Relaxed structures: Fm-3m KH(100) on P-43m Cu3NbS4(110)

8 cells of KH(100) on 3 of Cu3NbS4(110), with [011] along [1-10]; the film is strained by +2.8% and −3.1% in the plane and +0.1% along its normal. The learned potential PET-MAD placed the film on the substrate, for up to three pairs of terminations. DFT then relaxed up to 6 Å on each side of the interface, with the rest of the substrate held and the rest of the film rigid, and the same atoms of each slab alone.

The interface (45 Cu, 56 H, 56 K, 15 Nb and 60 S atoms), relaxed in r2SCAN+rVV10:
232
Lattice="0 7.7043 0 -16.3433 0 0 0 0 51.84" pbc="T T F"
S -12.168 4.192 6.673
S -6.721 4.192 6.673
S -1.273 4.192 6.673
Cu -13.378 5.982 7.113
Cu -7.93 5.982 7.113
Cu -2.482 5.982 7.113
Nb -13.607 3.847 8.496
Nb -8.159 3.847 8.496
Nb -2.711 3.847 8.496
S -14.985 2.036 8.563
S -9.537 2.036 8.563
S -4.089 2.036 8.563
Cu -16.331 3.936 8.598
Cu -10.883 3.936 8.598
Cu -5.435 3.936 8.598
S -14.944 5.806 8.67
S -9.496 5.806 8.67
S -4.048 5.806 8.67
S -12.309 3.815 10.416
S -6.861 3.815 10.416
S -1.413 3.815 10.416
S -12.284 0.001 10.533
S -6.837 0.001 10.533
S -1.389 0.001 10.533
Cu -13.678 1.929 10.466
Cu -8.23 1.929 10.466
Cu -2.782 1.929 10.466
Cu -13.577 5.737 10.522
Cu -8.129 5.737 10.522
Cu -2.681 5.737 10.522
Nb -13.619 0 12.415
Cu -10.896 0 12.415
Nb -8.172 0 12.415
Cu -5.448 0 12.415
Nb -2.724 0 12.415
Cu 0 0 12.415
S -14.954 1.887 12.415
S -9.506 1.887 12.415
S -4.059 1.887 12.415
S -14.954 5.817 12.415
S -9.506 5.817 12.415
S -4.059 5.817 12.415
S -12.285 0 14.303
S -6.837 0 14.303
S -1.389 0 14.303
Cu -13.619 1.926 14.342
Cu -8.172 1.926 14.342
Cu -2.724 1.926 14.342
Cu -13.619 5.778 14.342
Cu -8.172 5.778 14.342
Cu -2.724 5.778 14.342
S -12.285 3.852 14.38
S -6.837 3.852 14.38
S -1.389 3.852 14.38
S -14.954 1.965 16.268
S -9.506 1.965 16.268
S -4.059 1.965 16.268
Nb -13.619 3.852 16.268
Cu -10.896 3.852 16.268
Nb -8.172 3.852 16.268
Cu -5.448 3.852 16.268
Nb -2.724 3.852 16.268
Cu 0 3.852 16.268
S -14.954 5.74 16.268
S -9.506 5.74 16.268
S -4.059 5.74 16.268
S -12.285 0 18.232
S -6.837 0 18.232
S -1.389 0 18.232
Cu -13.619 1.926 18.194
Cu -8.172 1.926 18.194
Cu -2.724 1.926 18.194
S -12.285 3.852 18.155
S -6.837 3.852 18.155
S -1.389 3.852 18.155
Cu -13.619 5.778 18.194
Cu -8.172 5.778 18.194
Cu -2.724 5.778 18.194
Nb -13.619 0 20.12
Cu -10.896 0 20.12
Nb -8.172 0 20.12
Cu -5.448 0 20.12
Nb -2.724 0 20.12
Cu 0 0 20.12
S -14.954 1.887 20.12
S -9.506 1.887 20.12
S -4.059 1.887 20.12
S -14.954 5.817 20.12
S -9.506 5.817 20.12
S -4.059 5.817 20.12
S -12.284 0.001 22.007
S -6.829 0.002 22.004
S -1.384 0.004 22.004
Cu -8.206 1.916 22.027
Cu -2.717 1.94 22.04
S -6.859 3.815 22.025
Cu -13.573 5.733 22.018
Cu -8.123 5.754 22.026
Cu -2.717 5.769 22.024
Cu -13.689 1.913 22.093
S -12.302 3.811 22.107
S -1.395 3.87 22.058
Cu -5.415 3.837 23.819
S -9.565 2.01 23.9
S -4.026 1.991 23.948
Cu -10.858 3.947 23.918
Cu -16.312 3.977 23.887
S -14.858 5.807 23.923
S -4.092 5.756 23.903
S -15.008 2.043 24.007
Nb -13.594 3.849 24.041
Nb -8.14 3.81 23.962
Nb -2.705 3.883 23.98
S -9.365 5.786 23.995
Cu -13.264 6.096 25.465
Cu -7.863 5.859 25.731
S -6.732 3.929 25.756
S -12.157 4.144 25.848
S -1.33 4.221 25.771
Cu -2.913 5.878 25.823
K -10.44 0.177 26.336
H -12.979 7.295 26.359
H -7.748 6.961 26.79
K -5.375 1.177 26.924
H -3.171 6.777 27.061
K -1.25 1.447 27.607
K -13.901 1.488 27.835
K -9.369 3.423 28.082
K -5.287 4.644 28.316
K -14.057 5.336 28.311
H -3.344 2.925 28.358
H -15.859 7.224 28.44
H -11.284 1.558 28.454
H -15.69 3.311 28.476
H -7.013 2.493 28.591
K -1.308 5.121 28.63
H -9.505 5.136 30.418
K -7.463 7.343 30.792
H -13.502 5.239 30.928
H -5.375 5.284 30.887
K -11.432 7.315 30.871
K -11.546 3.163 31.048
H -13.605 1.351 31.11
K -3.376 3.124 31.112
H -1.352 1.309 31.18
K -15.649 3.195 31.163
K -7.348 3.198 31.158
H -1.386 5.206 31.209
K -15.641 7.213 31.159
K -3.38 7.184 31.248
H -5.356 1.274 31.316
H -9.43 1.425 31.295
K -13.569 1.354 33.931
K -9.483 1.354 33.931
K -5.397 1.354 33.931
K -1.311 1.354 33.931
H -15.611 3.28 33.931
H -11.526 3.28 33.931
H -7.44 3.28 33.931
H -3.354 3.28 33.931
K -13.569 5.206 33.931
K -9.483 5.206 33.931
K -5.397 5.206 33.931
K -1.311 5.206 33.931
H -15.611 7.132 33.931
H -11.526 7.132 33.931
H -7.44 7.132 33.931
H -3.354 7.132 33.931
H -13.569 1.354 36.746
H -9.483 1.354 36.746
H -5.397 1.354 36.746
H -1.311 1.354 36.746
K -15.611 3.28 36.746
K -11.526 3.28 36.746
K -7.44 3.28 36.746
K -3.354 3.28 36.746
H -13.569 5.206 36.746
H -9.483 5.206 36.746
H -5.397 5.206 36.746
H -1.311 5.206 36.746
K -15.611 7.132 36.746
K -11.526 7.132 36.746
K -7.44 7.132 36.746
K -3.354 7.132 36.746
K -13.569 1.354 39.56
K -9.483 1.354 39.56
K -5.397 1.354 39.56
K -1.311 1.354 39.56
H -15.611 3.28 39.56
H -11.526 3.28 39.56
H -7.44 3.28 39.56
H -3.354 3.28 39.56
K -13.569 5.206 39.56
K -9.483 5.206 39.56
K -5.397 5.206 39.56
K -1.311 5.206 39.56
H -15.611 7.132 39.56
H -11.526 7.132 39.56
H -7.44 7.132 39.56
H -3.354 7.132 39.56
H -13.57 1.359 42.37
H -9.485 1.359 42.37
H -5.399 1.359 42.37
H -1.313 1.359 42.37
K -15.603 3.288 42.368
K -11.517 3.288 42.368
K -7.431 3.288 42.368
K -3.345 3.288 42.368
H -13.57 5.211 42.37
H -9.485 5.211 42.37
H -5.399 5.211 42.37
H -1.313 5.211 42.37
K -15.603 7.14 42.368
K -11.517 7.14 42.368
K -7.431 7.14 42.368
K -3.345 7.14 42.368
H -15.617 3.279 45.133
H -11.531 3.279 45.133
H -7.445 3.279 45.133
H -3.359 3.279 45.133
H -15.617 7.131 45.133
H -11.531 7.131 45.133
H -7.445 7.131 45.133
H -3.359 7.131 45.133
K -13.569 1.354 45.182
K -9.483 1.354 45.182
K -5.397 1.354 45.182
K -1.312 1.354 45.182
K -13.569 5.206 45.182
K -9.483 5.206 45.182
K -5.397 5.206 45.182
K -1.312 5.206 45.182

The strained slab of Fm-3m KH(100) alone (56 H and 56 K atoms), relaxed in r2SCAN+rVV10:
112
Lattice="0 7.7043 0 -16.3433 0 0 0 0 30.24" pbc="T T F"
K -13.577 1.357 6.69
K -9.49 1.358 6.69
K -5.406 1.358 6.694
K -1.325 1.358 6.693
H -15.63 3.281 6.738
H -11.54 3.285 6.738
H -7.461 3.281 6.739
H -3.374 3.278 6.737
K -13.582 5.213 6.694
K -9.493 5.212 6.697
K -5.405 5.21 6.685
K -1.325 5.21 6.694
H -15.632 7.137 6.746
H -11.55 7.135 6.744
H -7.459 7.135 6.736
H -3.371 7.134 6.733
H -13.582 1.363 9.507
H -9.496 1.363 9.51
H -5.411 1.36 9.503
H -1.33 1.365 9.514
K -15.621 3.287 9.508
K -11.525 3.289 9.511
K -7.447 3.284 9.512
K -3.364 3.286 9.519
H -13.586 5.211 9.512
H -9.496 5.217 9.509
H -5.413 5.213 9.499
H -1.327 5.217 9.503
K -15.617 7.146 9.521
K -11.541 7.137 9.516
K -7.445 7.138 9.514
K -3.364 7.141 9.51
K -13.575 1.356 12.304
K -9.489 1.356 12.304
K -5.404 1.356 12.304
K -1.318 1.356 12.304
H -15.618 3.282 12.304
H -11.532 3.282 12.304
H -7.447 3.282 12.304
H -3.361 3.282 12.304
K -13.575 5.208 12.304
K -9.489 5.208 12.304
K -5.404 5.208 12.304
K -1.318 5.208 12.304
H -15.618 7.135 12.304
H -11.532 7.135 12.304
H -7.447 7.135 12.304
H -3.361 7.135 12.304
H -13.575 1.356 15.119
H -9.489 1.356 15.119
H -5.404 1.356 15.119
H -1.318 1.356 15.119
K -15.618 3.282 15.119
K -11.532 3.282 15.119
K -7.447 3.282 15.119
K -3.361 3.282 15.119
H -13.575 5.208 15.119
H -9.489 5.208 15.119
H -5.404 5.208 15.119
H -1.318 5.208 15.119
K -15.618 7.135 15.119
K -11.532 7.135 15.119
K -7.447 7.135 15.119
K -3.361 7.135 15.119
K -13.575 1.356 17.934
K -9.489 1.356 17.934
K -5.404 1.356 17.934
K -1.318 1.356 17.934
H -15.618 3.282 17.934
H -11.532 3.282 17.934
H -7.447 3.282 17.934
H -3.361 3.282 17.934
K -13.575 5.208 17.934
K -9.489 5.208 17.934
K -5.404 5.208 17.934
K -1.318 5.208 17.934
H -15.618 7.135 17.934
H -11.532 7.135 17.934
H -7.447 7.135 17.934
H -3.361 7.135 17.934
H -13.577 1.361 20.743
H -9.491 1.361 20.743
H -5.405 1.361 20.743
H -1.32 1.361 20.743
K -15.61 3.291 20.741
K -11.524 3.291 20.741
K -7.438 3.291 20.741
K -3.352 3.291 20.741
H -13.577 5.213 20.743
H -9.491 5.213 20.743
H -5.405 5.213 20.743
H -1.32 5.213 20.743
K -15.61 7.143 20.741
K -11.524 7.143 20.741
K -7.438 7.143 20.741
K -3.352 7.143 20.741
H -15.624 3.281 23.506
H -11.538 3.281 23.506
H -7.452 3.281 23.506
H -3.366 3.281 23.506
H -15.624 7.133 23.506
H -11.538 7.133 23.506
H -7.452 7.133 23.506
H -3.366 7.133 23.506
K -13.576 1.356 23.555
K -9.49 1.356 23.555
K -5.404 1.356 23.555
K -1.318 1.356 23.555
K -13.576 5.208 23.555
K -9.49 5.208 23.555
K -5.404 5.208 23.555
K -1.318 5.208 23.555
